Relaxed structures from a DFT study of these cases:
- a Ga vacancy with added H near the interface of amorphous Al2O3 on amorphous InGa3Zn2O8
- a Ga vacancy near the interface of amorphous Al2O3 on amorphous InGa3Zn2O8

They can include metastable forms and reference structures, such as a clean host or a free molecule. Learned potentials proposed many of the starting structures, and made any amorphous part.

A periodic cell (Al52Ga29In10O158Zn20, net moment 1 μB), relaxed in HSE06:
269
Lattice="11 0 0 0 11 0 0 0 25.3497" pbc="T T T"
Ga 8.388 3.87 0.167
O 7.843 9.342 0.231
O 0.304 9.867 0.252
In 2.575 3.88 0.388
Zn 7.445 0.294 0.652
Zn 3.625 0.64 0.681
O 5.631 7.159 0.726
Ga 9.586 9.069 0.884
Ga 5.572 5.23 1.018
Ga 3.472 7.307 1.034
O 8.938 5.429 1.103
O 5.812 3.196 1.221
O 3.709 5.436 1.15
In 10.962 6.16 1.187
O 1.524 7.674 1.186
O 9.062 2.772 1.503
Zn 0.009 2.859 1.577
O 0.392 0.966 1.691
O 3.013 2.285 1.683
O 3.318 10.068 1.761
Zn 1.468 9.64 1.861
O 8.985 10.505 2.111
O 6.293 0.391 2.235
O 0.717 4.482 2.323
O 9.86 7.768 2.279
Ga 6.043 2.139 2.666
Zn 8.267 6.364 2.687
O 3.94 7.762 2.845
O 5.978 5.527 2.886
Ga 10.307 0.358 3.049
Zn 8.816 3.547 3.183
O 7.272 7.931 3.201
In 7.291 9.961 3.409
Ga 2.847 2.017 3.47
Ga 5.615 7.301 3.533
Ga 3.862 9.813 3.487
O 0.38 9.816 3.553
O 4.661 2.589 3.93
O 0.93 6.753 3.944
Ga 10.669 8.075 3.917
O 7.301 2.514 3.967
Zn 4.751 4.629 4.022
O 2.928 0.344 4.14
Ga 1.208 4.838 4.055
O 9.953 1.777 4.207
O 8.832 5.156 4.157
Zn 2.779 7.128 4.426
O 5.448 9.601 4.374
O 1.701 2.926 4.545
O 3.03 5.187 4.664
O 8.55 10.641 4.933
O 2.993 8.914 5.109
Zn 1.612 10.33 5.067
Ga 8.251 1.463 5.2
O 5.142 7.14 5.368
O 9.917 7.999 5.57
Ga 5.451 2.474 5.652
Zn 10.823 2.739 5.699
O 5.956 4.289 5.783
O 0.401 4.663 5.769
In 7.985 4.753 5.973
Ga 4.676 8.848 6.078
O 6.606 1.154 6.153
O 8.795 2.776 6.482
In 2.339 3.926 6.525
Zn 10.633 6.32 6.508
In 8.947 9.487 6.635
O 0.502 10.378 6.583
Zn 4.877 5.799 6.743
O 3.999 2.546 6.783
O 4.562 10.463 7.036
O 6.946 9.098 7.184
O 0.955 2.385 7.328
O 9.005 5.743 7.404
O 1.126 7.164 7.402
Ga 6.333 10.844 7.56
Zn 1.592 0.56 7.71
O 3.329 5.232 7.706
Ga 0.76 8.873 7.66
O 8.56 0.156 8.048
O 4.197 8.094 7.999
O 6.03 5.988 8.278
Ga 4.403 2.028 8.486
In 8.046 2.209 8.47
O 10.041 8.99 8.462
Zn 2.649 6.803 8.618
O 6.095 1.345 8.73
O 1.986 9.655 8.748
Ga 3.861 9.861 8.731
O 3.166 0.798 8.947
In 6.234 7.955 8.909
Ga 0.335 2.641 9.084
Zn 8.899 5.082 9.209
O 7.289 3.903 9.431
O 9.665 3.179 9.453
Ga 5.691 4.715 9.505
O 0.16 0.796 9.554
O 5.594 9.918 9.572
O 1.521 3.861 9.684
Ga 9.534 10.855 9.686
O 4.427 3.37 9.77
Ga 9.641 7.946 9.918
O 7.883 7.49 10.092
Zn 1.776 10.948 10.341
O 10.123 6.231 10.383
O 8.239 0.978 10.535
O 1.965 7.014 10.499
Zn 6.283 0.429 10.679
Ga 2.877 3.22 10.796
O 5.267 7.113 10.876
O 9.966 9.501 10.993
O 5.3 5.831 11.107
In 0.89 5.339 11.223
O 2.997 9.766 11.256
O 2.245 1.614 11.444
In 9.079 2.584 11.648
Zn 8.411 6.433 11.765
Ga 2.36 8.174 11.887
O 10.966 3.43 12.013
O 2.755 4.5 12.03
O 5.17 1.262 12.073
O 8.36 4.611 12.117
Zn 3.578 0.219 12.435
Ga 0.982 1.584 12.833
Zn 4.077 5.468 12.906
Ga 10.043 9.183 12.854
O 10.181 1.083 12.967
O 3.527 7.386 13.037
O 8.585 7.959 12.955
O 0.709 8.305 13.053
O 0.406 5.664 13.334
Ga 5.926 2.313 13.37
O 7.759 2.372 13.355
O 1.898 0.07 13.486
Al 0.047 4.013 13.724
O 5.921 4.201 13.653
Al 7.945 4.166 13.76
O 6.706 10.204 13.772
O 1.24 2.804 14.14
Ga 7.259 8.537 14.103
Al 0.64 7.043 14.363
O 9.773 9.985 14.508
O 9.55 3.828 14.617
O 7.676 5.658 14.732
Ga 9.611 0.885 14.753
Al 3.738 7.522 14.802
O 4.153 5.72 14.945
O 5.834 7.517 14.899
O 5.502 1.572 15.053
Al 5.901 5.482 15.099
O 3.373 9.315 15.079
Al 2.027 10.499 15.113
Al 6.484 0.061 15.258
O 2.075 6.806 15.304
O 10.288 7.297 15.489
O 3.221 3.441 15.67
Al 2.599 5.119 15.848
O 8.098 0.519 15.867
Al 1.588 2.543 15.89
Al 8.668 6.543 15.949
O 8.13 8.343 15.891
O 2.381 0.939 16.05
Al 10.034 9.006 16.037
O 10.626 1.839 16.06
O 0.757 9.674 16.052
Al 4.753 2.803 16.183
O 0.851 4.279 16.165
Al 9.931 3.556 16.432
O 5.889 4.179 16.397
O 5.785 9.857 16.358
Al 6.397 8.12 16.713
Al 4.133 9.465 16.666
O 8.166 2.906 17.014
O 9.119 5.144 16.951
O 4.302 7.743 17.01
O 7.003 6.404 17.107
Al 7.388 4.474 17.332
Al 8.076 1.252 17.499
O 2.749 5.373 17.595
O 4.455 1.964 17.669
O 3.025 10.218 17.686
O 1.68 2.52 17.834
Al 1.289 9.643 17.763
Al 2.83 1.051 17.93
O 10.26 9.107 18.027
Al 3.052 7.024 18.118
Al 1.302 4.359 18.2
O 1.554 7.978 18.208
O 6.646 0.596 18.296
O 10.429 3.453 18.254
O 6.896 8.547 18.385
O 9.462 0.8 18.495
Al 0.049 1.792 18.523
O 0.991 0.177 18.602
O 0.25 5.736 18.585
Al 9.591 5.052 18.924
Al 7.391 6.87 18.899
Al 10.901 7.427 18.92
O 9.134 6.893 19.026
O 7.607 4.815 19.068
Al 5.279 1.562 19.209
Al 6.5 10.065 19.349
Al 9.575 10.23 19.325
O 3.555 0.939 19.672
O 4.866 9.367 19.69
O 3.611 6.831 19.761
O 2.009 4.252 20
O 6.09 2.935 20.114
O 6.104 6.478 20.072
O 8.078 9.995 20.193
O 0.59 1.872 20.257
Al 1.083 0.137 20.483
Al 6.28 4.729 20.494
O 5.897 0.486 20.612
O 0.304 7.515 20.644
O 2.223 9.744 20.589
O 9.877 4.728 20.658
Al 5.038 7.84 20.661
Al 3.891 10.472 20.674
Al 3.056 5.493 20.752
O 10.543 10.299 20.767
Al 1.437 3.052 21.177
O 4.482 4.611 21.363
Al 6.693 1.858 21.461
Al 0.16 5.83 21.489
Al 1.849 8.14 21.514
O 6.358 8.569 21.672
O 1.918 6.248 21.868
O 3.699 8.201 21.893
Al 7.722 9.556 21.881
O 8.366 2.34 21.965
O 7.295 4.878 22.025
Al 8.987 4.224 22.126
O 2.79 2.443 22.222
O 1.119 0.362 22.284
O 0.544 3.992 22.343
O 4.045 10.945 22.47
Al 4.238 3.385 22.624
Al 10.738 10.14 22.583
O 9.91 6.028 22.748
O 9.208 9.035 22.712
O 5.728 2.451 22.83
O 7.236 0.069 22.866
Al 2.595 0.821 23.022
O 0.929 8.791 23.028
Al 8.55 1.339 23.443
Al 6.664 5.747 23.444
O 5.105 6.395 23.436
Al 9.343 7.451 23.527
Al 4.302 7.906 23.491
Al 5.499 10.796 23.511
O 10.05 0.453 23.862
O 9.372 3.76 23.905
Al 0.139 3.95 24.015
O 7.68 7.084 24.039
O 5.456 9.144 24.165
O 4.125 3.457 24.393
O 2.208 0.525 24.683
O 2.987 7.993 24.665
O 7.602 1.92 24.838
Al 5.788 2.611 24.753
O 6.699 4.552 24.821
Al 1.159 8.356 24.769
O 5.238 0.848 24.919
O 0.628 2.567 25.007
O 1.001 5.121 24.995
O 10.356 7.684 24.971
Al 6.65 8.16 25.042
Al 0.483 0.72 25.175

A periodic cell (Al52Ga29In10O158Zn20, net moment 1 μB), relaxed in HSE06:
269
Lattice="11 0 0 0 11 0 0 0 25.3497" pbc="T T T"
Ga 8.399 3.921 0.226
O 7.879 9.348 0.24
O 0.305 9.901 0.255
In 2.566 3.906 0.383
Zn 7.541 0.311 0.636
Zn 3.622 0.69 0.648
O 5.679 7.183 0.791
Ga 9.613 9.068 0.908
Ga 5.566 5.227 0.978
Ga 3.434 7.334 1.009
O 3.708 5.473 1.125
O 5.812 3.186 1.214
O 8.955 5.479 1.156
In 10.98 6.177 1.209
O 1.518 7.71 1.177
O 9.019 2.841 1.602
Zn 10.972 2.899 1.646
O 0.386 1.002 1.721
O 3.012 2.319 1.658
O 3.312 10.107 1.698
Zn 1.463 9.702 1.863
O 6.333 0.376 2.145
O 9.034 10.529 2.115
O 9.893 7.776 2.318
O 0.751 4.515 2.366
Ga 6.053 2.095 2.638
O 5.97 5.482 2.841
Zn 8.334 6.365 2.809
O 3.94 7.823 2.785
Ga 10.33 0.383 3.105
O 7.278 7.961 3.181
Zn 8.732 3.558 3.328
Ga 5.625 7.266 3.304
Ga 2.844 2.044 3.441
Ga 3.857 9.883 3.418
In 7.346 9.994 3.37
O 0.405 9.829 3.566
O 4.668 2.531 3.905
Ga 10.736 8.082 3.942
O 7.258 2.399 4.009
Zn 4.79 4.554 4.001
O 1.014 6.766 3.96
O 2.862 0.368 4.077
Ga 1.294 4.859 4.104
O 9.966 1.799 4.26
O 8.696 5.154 4.326
O 5.473 9.896 4.295
Zn 2.85 7.196 4.43
O 1.78 2.992 4.551
O 3.138 5.244 4.778
O 8.585 10.626 4.947
O 3.086 8.993 5.054
Zn 1.643 10.334 5.1
O 5.172 7.298 5.196
Ga 8.253 1.435 5.277
Ga 5.478 2.399 5.636
O 9.965 7.96 5.576
O 5.885 4.236 5.729
Zn 10.759 2.822 5.774
O 0.514 4.667 5.835
Ga 4.897 9.039 5.861
In 7.813 4.879 6.224
O 6.623 1.123 6.284
O 8.793 2.78 6.515
Zn 4.763 5.943 6.461
In 2.414 3.866 6.584
Zn 10.689 6.3 6.552
In 8.946 9.431 6.641
O 0.504 10.301 6.587
O 4.008 2.444 6.783
O 6.903 9.047 7.077
O 4.563 10.287 7.16
O 0.949 2.357 7.352
O 1.286 7.09 7.364
O 9.121 5.737 7.486
Zn 1.55 0.496 7.737
Ga 0.777 8.775 7.661
Ga 6.334 10.74 7.741
O 3.606 5.133 7.819
O 6.193 6.055 7.767
O 8.515 0.06 8.129
O 10.041 8.804 8.39
Ga 4.39 1.913 8.501
In 7.972 2.181 8.452
O 4.16 7.935 8.516
O 6.074 1.29 8.825
Zn 2.652 6.721 8.758
O 1.908 9.622 8.783
O 3.156 0.693 8.95
Ga 5.378 4.737 8.879
In 6.239 7.857 8.854
Ga 3.824 9.725 8.913
O 7.078 3.98 8.95
Ga 0.246 2.655 9.076
Zn 8.785 5.058 9.252
O 9.559 3.167 9.502
O 0.1 0.813 9.578
O 5.722 9.883 9.564
O 4.378 3.321 9.699
O 1.44 3.884 9.658
Ga 9.478 10.875 9.77
Ga 9.598 7.881 9.901
O 7.831 7.448 10.073
O 5.361 6.148 10.343
Zn 1.742 10.964 10.328
O 10.027 6.18 10.444
O 8.214 0.997 10.597
O 1.837 7.001 10.552
Zn 6.303 0.387 10.733
Ga 2.845 3.242 10.729
O 9.915 9.46 10.962
O 3.043 9.759 11.161
In 0.791 5.312 11.277
O 2.249 1.621 11.398
O 5.672 5.993 11.597
In 9.128 2.565 11.705
Zn 8.223 6.386 11.765
Ga 2.305 8.209 11.86
O 2.735 4.52 11.963
O 5.21 1.222 12.116
O 10.979 3.445 12.11
O 8.275 4.527 12.096
Zn 3.592 0.221 12.399
Ga 0.993 1.57 12.791
Zn 4.001 5.559 12.791
Ga 9.993 9.164 12.836
O 10.216 1.02 12.907
O 8.533 7.937 12.937
O 3.554 7.478 12.971
O 0.688 8.333 13.05
O 1.934 0.037 13.435
Ga 6.005 2.217 13.427
O 0.446 5.675 13.378
O 7.863 2.252 13.471
O 6.032 4.068 13.754
Al 7.954 4.125 13.784
O 6.679 10.201 13.809
Al 0.155 4.033 13.896
O 1.319 2.728 14.108
Ga 7.236 8.529 14.106
Al 0.65 7.077 14.373
O 9.719 9.998 14.474
O 9.552 3.845 14.615
Ga 9.524 0.928 14.682
O 7.67 5.662 14.728
Al 3.774 7.537 14.747
O 4.149 5.698 14.821
O 5.807 7.515 14.907
O 5.511 1.54 15.112
Al 5.89 5.421 15.052
O 3.382 9.314 15.083
Al 2.033 10.499 15.08
Al 6.477 0.03 15.315
O 2.114 6.84 15.281
O 10.286 7.324 15.488
O 3.235 3.448 15.675
Al 2.592 5.123 15.791
O 8.094 0.49 15.903
Al 1.611 2.538 15.856
O 0.826 4.297 15.916
Al 8.665 6.553 15.937
O 8.113 8.345 15.887
O 2.376 0.93 16.045
O 10.586 1.85 16.017
Al 10.007 9.04 16.005
O 0.743 9.689 16.017
Al 4.761 2.808 16.194
Al 9.9 3.555 16.411
O 5.858 4.214 16.438
O 5.77 9.837 16.404
Al 6.381 8.104 16.729
Al 4.116 9.442 16.68
O 9.124 5.159 16.95
O 8.149 2.927 17.012
O 4.308 7.724 17.03
O 7.021 6.415 17.131
Al 7.378 4.506 17.34
Al 8.074 1.27 17.502
O 2.7 5.365 17.554
O 4.44 1.976 17.681
Al 1.268 9.658 17.731
O 3.014 10.216 17.689
O 1.674 2.561 17.791
Al 2.821 1.051 17.918
O 10.264 9.139 18.02
Al 3.032 7.013 18.099
O 10.457 3.481 18.218
O 1.545 7.99 18.182
O 6.642 0.62 18.305
Al 1.331 4.361 18.284
O 6.904 8.556 18.398
O 9.462 0.833 18.504
Al 0.048 1.809 18.5
O 1 0.206 18.576
O 0.267 5.744 18.591
Al 9.597 5.07 18.913
Al 7.407 6.888 18.908
Al 10.909 7.446 18.908
O 9.151 6.909 19.026
O 7.623 4.828 19.08
Al 5.269 1.582 19.216
Al 6.5 10.082 19.34
Al 9.573 10.255 19.321
O 3.535 0.956 19.675
O 3.601 6.826 19.742
O 4.867 9.384 19.687
O 2.027 4.255 20.028
O 6.084 2.957 20.12
O 6.109 6.492 20.072
O 0.604 1.9 20.23
O 8.076 10.022 20.193
Al 1.099 0.159 20.461
Al 6.293 4.748 20.501
O 5.882 0.508 20.618
O 0.314 7.54 20.633
Al 5.041 7.855 20.645
O 2.229 9.757 20.59
O 9.889 4.746 20.653
Al 3.895 10.493 20.671
Al 3.064 5.516 20.775
O 10.553 10.326 20.753
Al 1.43 3.054 21.205
O 4.493 4.647 21.387
Al 6.695 1.878 21.464
Al 0.151 5.864 21.479
Al 1.85 8.161 21.513
O 6.355 8.585 21.673
O 1.905 6.258 21.875
O 3.706 8.181 21.886
Al 7.721 9.575 21.878
O 8.373 2.368 21.97
O 7.306 4.905 22.031
Al 9.003 4.252 22.137
O 2.801 2.469 22.234
O 1.125 0.4 22.26
O 0.514 3.981 22.362
O 4.04 10.944 22.472
Al 4.25 3.413 22.638
Al 10.745 10.177 22.572
O 9.91 6.062 22.738
O 9.214 9.064 22.705
O 5.743 2.486 22.833
O 7.237 0.091 22.86
Al 2.598 0.84 23.018
O 0.931 8.824 23.023
Al 8.553 1.36 23.44
Al 6.683 5.767 23.455
O 5.122 6.414 23.505
Al 9.352 7.484 23.531
Al 4.319 7.926 23.489
Al 5.502 10.805 23.51
O 10.057 0.483 23.855
O 9.354 3.818 23.94
Al 0.121 3.976 24.04
O 7.694 7.106 24.045
O 5.474 9.156 24.177
O 4.138 3.495 24.403
O 2.987 8.024 24.647
O 2.183 0.576 24.673
O 7.624 1.931 24.845
Al 5.801 2.616 24.756
O 6.717 4.576 24.839
Al 1.156 8.392 24.766
O 5.216 0.878 24.883
O 1.002 5.152 24.998
O 10.367 7.707 24.975
O 0.584 2.606 25.057
Al 6.669 8.174 25.065
Al 0.47 0.762 25.198

A periodic cell (Al52Ga29In10O158Zn20, charge -1), relaxed in HSE06:
269
Lattice="11 0 0 0 11 0 0 0 25.3497" pbc="T T T"
Ga 8.386 3.876 0.171
O 7.858 9.34 0.229
O 0.301 9.861 0.258
In 2.569 3.886 0.404
Zn 7.512 0.301 0.686
Zn 3.611 0.633 0.688
O 5.627 7.163 0.72
Ga 9.592 9.059 0.895
Ga 5.571 5.237 1.022
Ga 3.472 7.316 1.05
O 3.709 5.443 1.149
O 8.94 5.435 1.096
O 5.806 3.191 1.225
In 10.964 6.157 1.19
O 1.522 7.672 1.187
O 9.058 2.771 1.498
Zn 0.007 2.846 1.588
O 0.382 0.955 1.702
O 3.006 2.281 1.684
O 3.321 10.056 1.763
Zn 1.468 9.64 1.872
O 8.993 10.508 2.113
O 6.309 0.375 2.229
O 0.728 4.474 2.312
O 9.868 7.763 2.286
Ga 6.054 2.121 2.662
Zn 8.263 6.356 2.691
O 5.989 5.535 2.881
O 3.946 7.764 2.856
Ga 10.31 0.348 3.082
Zn 8.832 3.522 3.198
O 7.274 7.934 3.186
In 7.304 9.961 3.437
Ga 2.862 2.008 3.474
Ga 3.868 9.794 3.495
Ga 5.621 7.309 3.554
O 0.391 9.812 3.563
O 4.678 2.569 3.927
O 0.955 6.758 3.932
Ga 10.682 8.067 3.927
O 7.319 2.483 3.954
Zn 4.776 4.61 4.014
Ga 1.221 4.844 4.044
O 2.932 0.333 4.131
O 8.841 5.147 4.142
O 9.97 1.799 4.208
O 5.462 9.599 4.376
O 1.711 2.916 4.541
Zn 2.8 7.124 4.487
O 3.046 5.176 4.609
O 8.619 10.641 4.916
O 3.024 8.923 5.125
Zn 1.63 10.323 5.088
Ga 8.268 1.454 5.212
O 5.146 7.143 5.378
Ga 5.486 2.441 5.65
O 9.912 7.992 5.564
Zn 10.815 2.75 5.74
O 6.003 4.263 5.747
O 0.412 4.665 5.752
In 8.021 4.766 5.977
O 6.638 1.119 6.139
Ga 4.717 8.878 6.118
O 8.811 2.778 6.484
In 2.353 3.884 6.481
Zn 10.675 6.335 6.528
O 0.516 10.406 6.594
Zn 4.948 5.743 6.718
In 8.989 9.496 6.654
O 4.03 2.545 6.767
O 6.979 9.087 7.125
O 4.607 10.508 7.059
O 1.209 7.233 7.287
O 0.975 2.388 7.35
O 9.053 5.731 7.397
O 3.35 5.214 7.591
Ga 6.392 10.847 7.632
Zn 1.649 0.579 7.726
Ga 0.793 8.906 7.686
O 4.253 8.159 7.996
O 8.563 0.165 8.071
O 6.053 5.959 8.262
Ga 4.45 2.128 8.496
In 8.09 2.276 8.5
Zn 2.736 6.794 8.464
O 10.086 8.988 8.483
O 6.144 1.458 8.709
O 2.025 9.724 8.742
Ga 3.942 9.93 8.792
In 6.302 7.941 8.863
O 3.233 0.868 8.963
Ga 0.397 2.647 9.139
Zn 8.988 5.164 9.258
O 9.726 3.213 9.437
O 5.81 10.011 9.454
O 0.197 0.794 9.613
O 7.376 3.966 9.553
Ga 5.787 4.817 9.642
O 1.592 3.871 9.707
Ga 9.547 10.874 9.714
O 4.486 3.461 9.792
O 7.984 7.337 9.961
Ga 9.719 7.922 9.967
O 10.389 6.256 10.218
O 2.279 6.972 10.355
Zn 1.873 10.932 10.354
O 8.277 1.056 10.536
Zn 6.34 0.515 10.652
O 5.208 7.328 10.694
Ga 2.933 3.233 10.816
O 9.826 9.502 11.009
O 3.434 9.775 10.987
In 1.047 5.466 11.235
O 5.635 6.027 11.178
Ga 3.447 7.957 11.344
O 2.295 1.603 11.441
In 9.092 2.675 11.628
Zn 7.865 6.475 11.723
O 5.217 1.32 12.047
O 0.012 3.398 11.987
O 2.85 4.523 12.05
O 8.42 4.722 12.149
Zn 3.652 0.223 12.393
Ga 0.984 1.57 12.811
Zn 4.302 5.387 12.865
O 8.333 7.974 12.91
Ga 9.874 9.126 12.88
O 10.179 1.1 12.997
O 3.725 7.321 12.989
O 0.452 8.339 13.175
O 0.476 5.646 13.313
O 1.966 0.035 13.397
Ga 5.944 2.354 13.372
O 7.771 2.453 13.361
O 5.88 4.251 13.633
Al 0.071 4.008 13.675
Al 8.002 4.229 13.77
O 6.57 10.235 13.807
O 1.237 2.783 14.137
Ga 7.148 8.578 14.155
Al 0.572 7.061 14.335
O 9.61 9.995 14.532
O 9.589 3.883 14.619
Al 3.701 7.488 14.74
Ga 9.575 0.887 14.76
O 7.64 5.65 14.787
O 5.473 1.614 15.043
O 4.131 5.717 14.998
O 5.78 7.52 14.965
Al 1.994 10.456 15.04
O 3.341 9.265 15.074
Al 5.873 5.507 15.165
O 2.045 6.807 15.248
Al 6.421 0.092 15.296
O 10.241 7.271 15.536
O 3.189 3.44 15.684
Al 2.57 5.13 15.836
O 8.036 0.563 15.873
Al 1.569 2.525 15.883
O 8.07 8.34 15.918
O 2.342 0.903 16.006
Al 8.63 6.554 15.988
Al 9.984 8.998 16.006
O 0.702 9.687 16.016
O 10.596 1.844 16.07
Al 4.721 2.814 16.189
O 0.836 4.269 16.194
Al 9.938 3.577 16.431
O 5.868 4.171 16.423
O 5.738 9.876 16.397
Al 4.088 9.444 16.661
Al 6.335 8.117 16.761
O 8.161 2.918 17.03
O 9.098 5.148 16.982
O 6.966 6.395 17.144
O 4.317 7.759 17.101
Al 7.372 4.471 17.353
Al 8.056 1.266 17.508
O 2.721 5.387 17.591
O 4.433 1.94 17.659
Al 1.238 9.642 17.725
O 2.983 10.207 17.675
O 1.667 2.495 17.826
Al 2.806 1.028 17.91
O 10.24 9.106 18.029
Al 3.032 7.028 18.135
Al 1.283 4.355 18.186
O 1.53 7.982 18.195
O 6.631 0.605 18.316
O 10.426 3.454 18.264
O 6.886 8.546 18.417
O 9.441 0.802 18.5
Al 0.033 1.785 18.513
O 0.958 0.161 18.6
O 0.237 5.736 18.601
Al 9.579 5.05 18.929
Al 7.374 6.867 18.923
Al 10.885 7.43 18.918
O 9.117 6.891 19.046
O 7.589 4.81 19.092
Al 5.252 1.556 19.209
Al 9.561 10.231 19.326
Al 6.483 10.068 19.361
O 3.531 0.93 19.666
O 4.851 9.367 19.707
O 3.579 6.832 19.783
O 1.999 4.241 19.998
O 6.063 2.931 20.118
O 6.078 6.471 20.085
O 8.064 10.01 20.205
O 0.578 1.862 20.252
Al 1.07 0.127 20.477
Al 6.262 4.724 20.503
O 5.868 0.486 20.623
O 0.297 7.514 20.645
O 2.212 9.74 20.603
O 9.862 4.723 20.665
Al 5.019 7.839 20.671
Al 3.876 10.475 20.681
Al 3.035 5.483 20.76
O 10.529 10.293 20.771
Al 1.424 3.041 21.174
O 4.464 4.606 21.372
Al 6.673 1.856 21.464
Al 0.143 5.829 21.486
Al 1.841 8.134 21.518
O 6.352 8.56 21.675
O 1.899 6.238 21.878
O 3.687 8.195 21.909
Al 7.711 9.553 21.887
O 8.348 2.335 21.968
O 7.282 4.873 22.033
Al 8.975 4.219 22.13
O 2.779 2.437 22.226
O 1.105 0.362 22.284
O 0.53 3.977 22.343
O 4.03 10.941 22.479
Al 4.224 3.383 22.634
Al 10.729 10.137 22.584
O 9.898 6.027 22.749
O 9.199 9.032 22.716
O 5.717 2.452 22.837
O 7.222 0.065 22.87
Al 2.58 0.816 23.027
O 0.922 8.788 23.033
Al 8.534 1.331 23.445
O 5.096 6.388 23.438
Al 6.657 5.747 23.451
Al 9.338 7.449 23.533
Al 4.3 7.903 23.503
Al 5.486 10.799 23.522
O 10.036 0.447 23.867
O 9.363 3.756 23.907
Al 0.132 3.938 24.017
O 7.674 7.084 24.043
O 5.456 9.145 24.169
O 4.114 3.46 24.401
O 2.193 0.517 24.687
O 2.986 7.997 24.674
O 7.591 1.909 24.843
Al 5.775 2.603 24.764
O 6.695 4.554 24.829
Al 1.159 8.355 24.774
O 5.207 0.855 24.916
O 0.614 2.557 25.013
O 0.996 5.114 24.991
O 10.357 7.678 24.972
Al 6.653 8.167 25.05
Al 0.471 0.714 25.186
